Relaxed crystal structures

PbHfO3 (Pm-3m), relaxed in r2SCAN:
{"group": "Pm-3m", "cell": {"a": 4.132}, "sites": [["Pb", "1a", 0, 0, 0], ["Hf", "1b", 0.5, 0.5, 0.5], ["O", "3c", 0, 0.5, 0.5]]}
